Relaxed crystal structures

V3PtC (Pm-3m), relaxed in r2SCAN:
{"group": "Pm-3m", "cell": {"a": 3.963}, "sites": [["Pt", "1a", 0, 0, 0], ["V", "3c", 0, 0.5, 0.5], ["C", "1b", 0.5, 0.5, 0.5]]}

V3IrC (Pm-3m), relaxed in r2SCAN:
{"group": "Pm-3m", "cell": {"a": 3.934}, "sites": [["Ir", "1a", 0, 0, 0], ["V", "3c", 0, 0.5, 0.5], ["C", "1b", 0.5, 0.5, 0.5]]}

V3AuC (Pm-3m), relaxed in r2SCAN:
{"group": "Pm-3m", "cell": {"a": 4.013}, "sites": [["Au", "1a", 0, 0, 0], ["V", "3c", 0, 0.5, 0.5], ["C", "1b", 0.5, 0.5, 0.5]]}

V3PdC (Pm-3m), relaxed in r2SCAN:
{"group": "Pm-3m", "cell": {"a": 3.972}, "sites": [["Pd", "1a", 0, 0, 0], ["V", "3c", 0, 0.5, 0.5], ["C", "1b", 0.5, 0.5, 0.5]]}

V3AuC (Cmcm), relaxed in r2SCAN:
{"group": "Cmcm", "cell": {"a": 2.919, "b": 10.622, "c": 8.212}, "sites": [["Au", "4c", 0, 0.2538, 0.25], ["C", "4a", 0, 0, 0], ["V", "4c", 0, 0.9767, 0.25], ["V", "8f", 0, 0.6223, 0.0329]]}
